Cs2MgMnAg2S4 (C222)

This crystal was modelled from CsMgAgS2 (Cmme; itself a constructed crystal) by replacing 50% of the Mg by Zn in an ordered pattern, then replacing Zn by Mn.

Structure relaxed by HSE06 in the program VASP. Relaxed separately: r2SCAN (VASP) and the machine-learned potential SevenNet-0+D3(BJ).

Computing times, on virtual CPUs of a shared Intel Xeon server
Method | k-points | One run
HSE06 (VASP) | 2×2×2 | not given
r2SCAN (VASP) | 5×5×4 | not given
SevenNet-0+D3(BJ) | n/a | under 1 s on 1 CPU
PBEsol+DMFT (w2dynamics) | 6×6×6 | 22 min on 8 CPUs
One run is the wall time to compute the 10-atom cell from scratch, at fixed geometry with those k-points, plus any analysis of its bands, orbitals and charges, which differs between methods. Semilocal runs correct the energies, forces and stresses of HSE06 (VASP) for a coarse k-mesh, and a single run's time leaves them out. DMFT's k-points and times are for primitive cells, which can have fewer atoms, and one run covers its bands and all the iterations of its loop.

The formation energy's elemental references include antiferromagnetic fcc Mn and the S8 molecule. The HSE06 k-mesh is coarse, which can put its gap about 0.1 eV off. The spins were started parallel, and another order may lie lower.

Property | Method and value
Band gap (eV) | HSE06 gives 3.12, r2SCAN gives 2.10
Formation energy (eV/atom) | HSE06 gives −1.058, r2SCAN gives −1.113, SevenNet-0+D3(BJ) gives −0.906
Spin moment per atom (μB) | HSE06 gives 0.50, r2SCAN gives 0.50
Volume per atom (Å³) | HSE06 gives 28.03, r2SCAN gives 27.24, SevenNet-0+D3(BJ) gives 25.91

In HSE06 the conduction edge is mainly Mn d and Ag p. PBEsol in the program VASP disagrees on the band gap, giving 1.09 eV. Dynamical mean-field theory (PBEsol+DMFT in w2dynamics; U = 6 eV and J = 0.76 eV on Mn d; a static U of 3 eV on S p) describes the paramagnet at 600 K. Such results depend on U and J, and a gap is typically 0.6 eV off. The paramagnet is an insulator, whose states are 19% Mn d just below the gap and 1% just above. It has a gap of about 2.6 eV and unscreened d moments of up to 4.8 μB.

At 0 K, SevenNet-0+D3(BJ) finds no imaginary vibration in a supercell of 80 atoms.

The crystal is orthorhombic (C222). Its primitive cell in POSCAR format:
Cs2MgMnAg2S4
1.0
3.1232 -7.1835 0
3.1232 7.1835 0
0 0 6.2478
Mn Mg S Ag Cs
1 1 4 2 2
Direct
0.25 0.25 0.5
0.75 0.75 0.5
0.8994 0.1012 0.699
0.1012 0.8994 0.301
0.6006 0.3988 0.699
0.3988 0.6006 0.301
0.0008 0.0008 0
0.4992 0.4992 0
0.75 0.25 0.2403
0.25 0.75 0.7597